Relaxed surfaces of TlKSO4 (Pnma)

Miller indices refer to the conventional cell with roughly a = 7.6 Å, b = 5.8 Å, c = 10.3 Å. A slab's termination, or an adsorbate's site, needn't be the most stable one. Unless it was free, the lattice is the bulk crystal's, which may come from another functional.

A (111) slab (12 K, 48 O, 12 S and 12 Tl atoms), relaxed in PBEsol:
84
Lattice="9.6114 0 0 3.4888 11.1672 0 0 0 28.1649" pbc="T T F"
Tl 10.899 5.777 8.038
O 9.964 2.877 8.139
K 2.895 2.291 8.302
O 12.041 8.344 8.419
Tl 3.901 10.489 8.566
O 9.751 9.203 8.709
O 3.425 4.815 8.978
S 10.959 8.719 9.389
O 6.001 9.068 9.459
O 3.476 0.144 9.571
S 9.606 3.025 9.573
K 6.139 0.627 9.78
O 9.221 4.459 9.847
O 8.466 2.131 9.94
O 4.923 3.145 9.897
O 5.595 5.502 9.883
S 4.46 4.565 10.031
K 7.78 7.072 10.037
O 10.633 7.502 10.218
O 11.518 9.798 10.292
O 1.18 2.682 10.42
S 6.504 10.144 10.378
Tl 4.126 7.685 11.217
O 7.613 9.625 11.215
O 5.359 10.57 11.25
O 3.846 4.745 11.392
Tl 7.176 3.787 11.814
K 10.832 5.192 11.918
Tl 3.322 1.981 12.033
K 9.186 0.517 12.186
O 6.466 0.961 12.386
O 8.562 6.469 12.669
Tl 9.874 9.034 12.665
O 6.228 7.151 12.864
O 9.381 3.057 13.462
S 7.453 6.792 13.625
O 2.577 7.042 13.686
O 3.289 9.373 13.663
S 6.064 1.101 13.82
K 6.038 9.869 13.897
O 4.922 0.174 14.108
O 1.362 1.314 14.105
O 5.615 2.512 14.06
O 2.056 3.651 14.057
S 0.914 2.725 14.345
K 4.428 5.124 14.268
O 7.177 5.619 14.502
O 7.889 7.951 14.479
S 3.014 8.2 14.54
O 7.208 0.768 14.703
O 4.238 7.841 15.301
Tl 10.204 5.959 15.5
O 11.515 8.523 15.496
O 10.122 2.865 15.779
K 7.403 3.308 15.978
Tl 3.656 1.844 16.132
K 9.245 9.801 16.247
Tl 9.413 0.039 16.351
O 6.62 10.247 16.773
O 5.107 4.423 16.914
O 2.854 5.368 16.95
Tl 6.341 7.307 16.947
O 5.798 1.144 17.745
S 3.962 4.849 17.787
O 8.56 5.195 17.873
O 9.445 7.491 17.947
K 2.687 7.921 18.128
S 6.006 10.427 18.134
O 8.123 1.695 18.225
O 2.055 0.68 18.268
O 4.871 9.491 18.282
O 10.856 10.533 18.318
K 10.45 3.199 18.385
S 6.983 0.801 18.592
O 3.501 3.682 18.594
O 4.465 5.925 18.706
S 9.119 6.273 18.776
O 7.042 10.177 19.187
O 10.327 5.789 19.455
Tl 6.565 4.504 19.599
O 8.037 6.648 19.746
K 4.082 1.534 19.863
O 6.625 0.948 20.026
Tl 9.179 9.215 20.126

A (101) slab (8 K, 32 O, 8 S and 8 Tl atoms), relaxed in PBEsol with the first 26 atoms held:
56
Lattice="5.7907 0 0 0 12.7355 0 0 0 27.0391" pbc="T T F"
O 1.448 9.927 11.113
S 1.448 5.742 11.324
O 0.224 6.604 11.293
O 2.671 6.604 11.293
K 1.448 2.373 11.695
K 4.343 8.774 11.738
O 1.448 12.243 11.908
Tl 4.343 12.633 11.976
S 1.448 10.796 12.316
O 1.448 4.953 12.603
Tl 4.343 4.912 12.998
O 0.224 10.53 13.136
O 2.671 10.53 13.136
O 3.119 2.206 13.903
O 5.567 2.206 13.903
Tl 1.448 7.824 14.042
O 4.343 7.782 14.436
S 4.343 1.939 14.723
Tl 1.448 0.103 15.063
O 4.343 0.493 15.131
K 1.448 3.962 15.301
K 4.343 10.362 15.345
O 3.119 6.132 15.746
O 5.567 6.132 15.746
S 4.343 6.993 15.715
O 4.343 2.808 15.926
O 3.111 10.371 7.947
O 5.575 10.371 7.947
Tl 1.448 3.189 8.024
O 4.343 3.463 8.384
Tl 1.448 8.501 8.702
S 4.343 10.078 8.731
O 4.343 8.611 9.091
K 1.448 12.11 9.165
K 4.343 5.918 9.36
O 3.11 1.669 9.485
O 5.576 1.669 9.485
S 4.343 2.523 9.549
O 4.343 10.886 9.986
O 1.448 4.828 10.143
O 4.343 3.284 10.826
O 1.448 9.452 16.213
O 4.343 7.908 16.896
O 1.448 1.849 17.053
S 1.448 10.212 17.49
O 0.214 11.066 17.554
O 2.681 11.066 17.554
K 1.448 6.817 17.679
K 4.343 0.625 17.874
O 1.448 4.125 17.949
S 1.448 2.657 18.308
Tl 4.343 4.234 18.337
O 1.448 9.273 18.655
Tl 4.343 9.547 19.015
O 0.216 2.364 19.092
O 2.68 2.364 19.092

A (001) slab (8 K, 32 O, 8 S and 8 Tl atoms), relaxed in PBEsol:
56
Lattice="5.7907 0 0 0 7.6712 0 0 0 34.9876" pbc="T T F"
K 4.343 0.265 8.039
O 0.224 2.256 8.414
O 2.671 2.256 8.414
O 1.448 0.224 9.016
S 1.448 1.714 9.072
Tl 1.448 4.956 9.051
O 4.343 5.572 9.217
O 1.448 2.18 10.51
Tl 4.343 2.619 10.718
S 4.343 5.97 10.659
O 4.343 7.449 10.795
O 3.118 5.404 11.317
O 5.568 5.404 11.317
K 1.448 7.601 11.961
K 1.448 3.755 12.879
O 3.118 1.599 13.462
O 5.568 1.599 13.462
Tl 4.343 6.375 14.092
S 4.343 2.108 14.154
O 4.343 3.593 14.152
O 1.448 6.055 14.344
O 4.343 1.592 15.566
Tl 1.448 1.282 15.817
O 1.448 4.057 15.759
S 1.448 5.54 15.755
O 0.224 6.051 16.45
O 2.672 6.051 16.45
K 4.343 3.876 17.045
K 4.343 0.04 17.943
O 0.224 2.215 18.538
O 2.672 2.215 18.538
O 1.448 0.221 19.228
S 1.448 1.705 19.232
Tl 1.448 5.117 19.171
O 4.343 5.427 19.422
O 1.448 2.219 20.644
S 4.343 5.944 20.834
O 4.343 7.428 20.835
Tl 4.343 2.54 20.896
O 3.118 5.435 21.526
O 5.568 5.435 21.526
K 1.448 7.591 22.109
K 1.448 3.765 23.027
O 3.118 1.569 23.671
O 5.568 1.569 23.671
O 4.343 3.613 24.193
S 4.343 2.134 24.329
Tl 4.343 6.454 24.27
O 1.448 6.015 24.478
O 4.343 1.736 25.77
Tl 1.448 1.121 25.937
S 1.448 5.55 25.915
O 1.448 4.059 25.972
O 0.224 6.091 26.573
O 2.671 6.091 26.573
K 4.343 4.101 26.949

A (010) slab (8 K, 32 O, 8 S and 8 Tl atoms), relaxed in PBEsol:
56
Lattice="7.6712 0 0 0 10.1659 0 0 0 26.6933" pbc="T T F"
O 6.378 1.425 7.916
O 2.543 3.657 7.916
O 4.223 0.562 8.712
Tl 1.583 1.282 8.693
Tl 5.419 3.801 8.693
O 0.387 4.521 8.712
S 5.684 0.661 8.982
S 1.848 4.422 8.982
O 2.418 5.801 9.105
O 6.253 9.448 9.105
K 0.036 7.165 9.261
K 3.871 8.084 9.261
O 5.894 1.395 10.292
O 2.059 3.688 10.292
O 5.488 6.6 10.633
O 1.653 8.648 10.633
O 1.595 0.641 11.76
O 5.431 4.442 11.76
S 5.971 5.838 11.821
O 7.458 5.812 11.823
S 2.136 9.411 11.821
O 3.622 9.437 11.823
Tl 2.572 5.867 11.906
Tl 6.407 9.382 11.906
K 3.864 2.14 11.99
K 0.029 2.943 11.99
O 5.478 6.498 13.073
O 1.642 8.751 13.073
O 6.029 1.415 13.62
O 2.193 3.668 13.62
K 7.642 7.223 14.703
K 3.807 8.026 14.703
Tl 1.264 0.784 14.787
Tl 5.1 4.299 14.787
O 4.049 0.729 14.87
S 5.536 0.755 14.873
S 1.7 4.328 14.873
O 0.213 4.354 14.87
O 2.24 5.724 14.934
O 6.076 9.525 14.934
O 6.018 1.517 16.06
O 2.183 3.566 16.06
O 5.612 6.478 16.401
O 1.777 8.771 16.401
K 3.8 2.082 17.432
K 7.636 3.001 17.432
O 1.418 0.718 17.588
O 5.253 4.365 17.588
S 5.823 5.744 17.711
S 1.987 9.505 17.711
O 7.284 5.645 17.981
Tl 2.252 6.365 18.001
Tl 6.088 8.884 18.001
O 3.448 9.604 17.981
O 5.128 6.508 18.778
O 1.293 8.74 18.778

A (210) slab (16 K, 64 O, 16 S and 16 Tl atoms), relaxed in PBEsol with the first 44 atoms held:
112
Lattice="10.1659 0 0 0 13.8915 0 0 0 28.575" pbc="T T F"
O 0.792 3.202 12.075
S 9.343 6.681 12.065
O 4.291 10.147 12.075
S 5.906 13.627 12.065
O 6.612 1.028 12.329
O 8.637 7.974 12.329
Tl 5.931 6.453 12.41
Tl 9.318 13.399 12.41
O 1.529 1.09 13.048
Tl 4.235 2.611 12.968
O 3.554 8.035 13.048
Tl 0.848 9.556 12.968
S 0.823 2.383 13.312
O 9.374 5.862 13.302
S 4.26 9.328 13.312
O 5.875 12.808 13.302
K 2.089 5.724 13.511
K 2.994 12.669 13.511
O 9.589 2.081 13.767
O 5.66 9.027 13.767
O 6.612 3.816 14.175
O 8.637 10.762 14.175
O 1.529 3.13 14.4
O 3.554 10.076 14.4
O 4.506 4.865 14.808
O 0.577 11.81 14.808
K 7.172 1.222 15.064
K 8.077 8.168 15.064
O 4.291 1.084 15.273
S 5.906 4.563 15.263
O 0.792 8.029 15.273
S 9.343 11.509 15.263
O 6.612 5.856 15.527
O 8.637 12.802 15.527
Tl 9.318 4.335 15.607
Tl 5.931 11.281 15.607
Tl 0.848 0.493 16.165
O 1.529 5.917 16.246
Tl 4.235 7.438 16.165
O 3.554 12.863 16.246
S 4.26 0.265 16.51
O 5.875 3.744 16.5
S 0.823 7.21 16.51
O 9.374 10.69 16.5
O 8.362 1.068 7.933
O 6.887 8.014 7.933
O 0.261 2.278 8.535
O 4.822 9.224 8.535
K 6.974 5.527 8.815
K 8.275 12.473 8.815
S 9.071 1.845 8.974
O 4.221 5.295 8.982
S 6.178 8.791 8.974
O 0.862 12.24 8.982
O 8.248 3.069 9.313
O 7.001 10.014 9.313
Tl 5.903 1.662 9.38
Tl 9.346 8.608 9.38
Tl 0.899 4.501 9.681
Tl 4.184 11.447 9.681
O 3.353 3.207 9.945
O 1.73 10.153 9.945
K 1.873 0.872 10.247
O 9.207 1.01 10.214
S 4.16 4.444 10.183
K 3.21 7.818 10.247
O 6.042 7.956 10.214
S 0.923 11.39 10.183
O 5.559 4.015 10.579
O 9.69 10.96 10.579
O 8.628 5.941 10.977
O 6.621 12.887 10.977
O 3.568 5.215 11.323
O 1.515 12.161 11.323
O 4.511 0.042 11.604
O 0.571 6.987 11.604
K 8.082 3.393 11.965
K 7.167 10.339 11.965
K 2.999 3.553 16.61
K 2.084 10.498 16.61
O 9.594 6.904 16.971
O 5.654 13.85 16.971
O 8.651 1.73 17.253
O 6.598 8.676 17.253
O 3.545 1.005 17.598
O 1.538 7.95 17.598
O 0.476 2.931 17.996
O 4.607 9.877 17.996
K 6.956 6.074 18.328
K 8.293 13.019 18.328
S 9.243 2.502 18.392
O 4.124 5.936 18.361
S 6.006 9.448 18.392
O 0.959 12.881 18.361
O 8.436 3.739 18.63
O 6.813 10.685 18.63
Tl 5.982 2.444 18.894
Tl 9.267 9.39 18.894
Tl 0.82 5.284 19.195
Tl 4.263 12.23 19.195
O 3.165 3.877 19.263
O 1.918 10.823 19.263
O 9.304 1.651 19.593
S 3.988 5.1 19.601
O 5.945 8.597 19.593
S 1.095 12.046 19.601
K 1.891 1.419 19.76
K 3.192 8.364 19.76
O 5.344 4.668 20.04
O 9.905 11.613 20.04
O 3.279 5.877 20.642
O 1.804 12.823 20.642

A (100) slab (8 K, 32 O, 8 S and 8 Tl atoms), relaxed in PBEsol:
56
Lattice="5.7907 0 0 0 10.1659 0 0 0 32.1506" pbc="T T F"
Tl 1.448 5.523 7.581
O 4.343 5.788 8.246
O 3.115 3.681 8.291
O 5.571 3.681 8.291
S 4.343 4.384 8.765
K 1.448 2.871 10.229
O 4.343 4.416 10.264
O 1.448 6.162 10.513
K 4.343 7.14 10.481
Tl 1.448 9.305 11.764
O 4.343 9.515 11.927
O 3.114 1.457 11.972
O 5.572 1.457 11.972
S 1.448 5.962 11.986
O 1.448 4.508 12.346
S 4.343 0.757 12.457
O 0.226 6.602 12.575
O 2.669 6.602 12.575
Tl 4.343 4.173 12.799
O 4.343 0.73 13.944
K 1.448 2.131 14.107
K 4.343 8.028 14.214
O 1.448 9.344 14.344
Tl 1.448 5.934 15.47
O 3.12 3.556 15.821
O 5.566 3.556 15.821
O 4.343 5.666 15.808
S 1.448 9.341 15.833
O 1.448 0.583 16.343
S 4.343 4.258 16.318
O 0.225 8.639 16.33
O 2.67 8.639 16.33
Tl 4.343 0.851 16.68
O 4.343 4.261 17.807
K 1.448 2.945 17.936
K 4.343 7.214 18.044
O 1.448 5.813 18.207
Tl 1.448 9.256 19.351
O 3.122 1.519 19.575
O 5.564 1.519 19.575
S 1.448 5.84 19.694
O 4.343 9.591 19.805
S 4.343 0.879 20.165
O 1.448 4.433 20.224
O 0.219 6.54 20.179
O 2.677 6.54 20.179
Tl 4.343 4.222 20.387
O 4.343 1.079 21.637
K 1.448 2.057 21.669
K 4.343 7.954 21.922
O 1.448 9.498 21.887
S 1.448 9.467 23.385
O 1.448 0.705 23.904
O 0.219 8.764 23.86
O 2.676 8.764 23.86
Tl 4.343 0.44 24.57

A (011) slab (12 K, 48 O, 12 S and 12 Tl atoms), relaxed in PBEsol:
84
Lattice="7.6712 0 0 0 11.6995 0 0 0 30.2073" pbc="T T F"
K 4.122 0.296 8.027
K 7.385 6.146 8.027
O 6.267 1.669 8.589
O 6.078 4.1 8.625
O 5.239 7.519 8.589
O 5.428 9.95 8.625
O 4.146 2.714 9.195
O 7.361 8.564 9.195
Tl 1.408 2.828 9.331
S 5.632 2.841 9.269
Tl 2.427 8.678 9.331
S 5.874 8.691 9.269
O 1.948 5.824 9.405
O 1.887 11.674 9.405
O 6.058 2.841 10.71
O 5.449 8.69 10.71
S 1.547 5.829 10.844
Tl 4.948 5.784 10.758
Tl 6.559 11.634 10.758
S 2.289 11.679 10.844
O 3.763 0.032 10.971
O 0.072 5.882 10.971
O 1.672 1.188 11.504
O 2.071 4.593 11.513
O 2.163 7.038 11.504
O 1.764 10.443 11.513
K 3.932 2.489 12.404
K 7.575 8.339 12.404
K 7.642 3.342 12.86
K 3.865 9.192 12.86
O 6.104 1.22 13.608
O 5.352 4.63 13.619
O 5.402 7.07 13.608
O 6.154 10.48 13.619
Tl 1.315 0.015 14.226
O 7.4 5.822 14.241
Tl 2.521 5.865 14.226
O 4.107 11.672 14.241
S 5.916 5.847 14.294
S 5.591 11.697 14.294
O 2.207 2.987 14.483
O 1.628 8.837 14.483
O 5.464 5.847 15.724
O 6.043 11.696 15.724
S 1.756 2.986 15.913
S 2.08 8.836 15.913
O 0.271 3.011 15.966
Tl 5.15 2.969 15.981
Tl 6.357 8.818 15.981
O 3.564 8.861 15.966
O 2.269 1.764 16.599
O 2.319 4.203 16.589
O 1.567 7.613 16.599
O 1.517 10.053 16.589
K 0.03 5.491 17.347
K 3.806 11.341 17.347
K 0.097 0.495 17.803
K 3.739 6.345 17.803
O 5.508 1.795 18.703
O 5.6 4.24 18.695
O 5.999 7.645 18.703
O 5.907 10.09 18.695
O 7.599 2.951 19.237
O 3.908 8.801 19.237
Tl 2.723 3.049 19.449
S 6.124 3.004 19.363
Tl 1.113 8.899 19.449
S 5.382 8.854 19.363
O 2.222 0.143 19.497
O 1.614 5.993 19.497
O 5.723 3.009 20.803
O 5.784 8.859 20.803
S 1.797 0.143 20.938
Tl 5.244 0.155 20.876
S 2.039 5.993 20.938
Tl 6.263 6.005 20.876
O 0.31 0.27 21.012
O 3.525 6.119 21.012
O 2.432 1.315 21.618
O 1.593 4.734 21.583
O 1.404 7.165 21.618
O 2.243 10.583 21.583
K 0.286 2.688 22.18
K 3.55 8.537 22.18

A (102) slab (12 K, 48 O, 12 S and 12 Tl atoms), relaxed in PBEsol:
84
Lattice="5.7907 0 0 0 18.4047 0 0 0 28.2559" pbc="T T F"
Tl 1.448 1.1 7.919
O 4.343 1.383 8.12
K 4.343 3.98 8.41
O 1.448 11.027 8.517
O 1.448 8.552 8.651
Tl 4.343 11.652 8.668
O 1.448 3.529 9.064
S 1.448 9.824 9.393
S 4.343 0.943 9.553
K 4.343 7.76 9.603
O 3.121 14.234 9.618
O 5.565 14.234 9.618
O 3.109 0.13 9.811
O 5.577 0.13 9.811
O 0.217 5.501 9.798
O 2.679 5.501 9.798
S 1.448 4.689 10.022
O 0.217 9.884 10.278
O 2.678 9.884 10.278
K 1.448 16.227 10.257
O 4.343 2.132 10.446
S 4.343 14.252 10.468
Tl 1.448 12.597 11.172
O 4.343 12.986 11.302
O 1.448 4.191 11.434
O 4.343 15.435 11.369
K 1.448 1.547 11.669
Tl 1.448 7.68 11.93
Tl 4.343 4.467 12.052
O 4.343 7.706 12.341
K 4.343 10.442 12.456
O 1.448 17.382 12.741
Tl 4.343 17.754 12.693
O 1.448 14.934 12.858
O 1.448 9.874 13.611
S 1.448 16.183 13.649
O 3.119 2.164 13.744
O 5.567 2.164 13.744
S 4.343 7.315 13.795
K 4.343 14.053 13.801
O 3.118 6.5 14.062
O 5.568 6.5 14.062
O 0.223 11.905 14.194
O 2.672 11.905 14.194
K 1.448 4.352 14.455
S 1.448 11.09 14.461
O 0.223 16.241 14.512
O 2.672 16.241 14.512
S 4.343 2.222 14.607
O 4.343 8.531 14.645
O 4.343 3.471 15.398
O 4.343 1.023 15.515
Tl 1.448 0.65 15.563
K 1.448 7.963 15.799
O 1.448 10.699 15.915
Tl 1.448 13.937 16.204
Tl 4.343 10.724 16.326
K 4.343 16.858 16.586
O 4.343 14.213 16.822
O 1.448 2.97 16.887
O 1.448 5.419 16.954
Tl 4.343 5.808 17.084
S 1.448 4.153 17.788
O 1.448 16.273 17.81
K 4.343 2.178 17.999
O 3.113 8.521 17.978
O 5.573 8.521 17.978
S 4.343 13.716 18.234
O 0.214 18.274 18.445
O 2.682 18.274 18.445
O 3.112 12.904 18.458
O 5.574 12.904 18.458
O 0.226 4.171 18.638
O 2.67 4.171 18.638
K 1.448 10.644 18.653
S 1.448 17.462 18.703
S 4.343 8.58 18.862
O 4.343 14.876 19.192
Tl 1.448 6.753 19.588
O 4.343 9.853 19.605
O 4.343 7.378 19.738
K 1.448 14.425 19.846
O 1.448 17.022 20.136
Tl 4.343 17.305 20.337
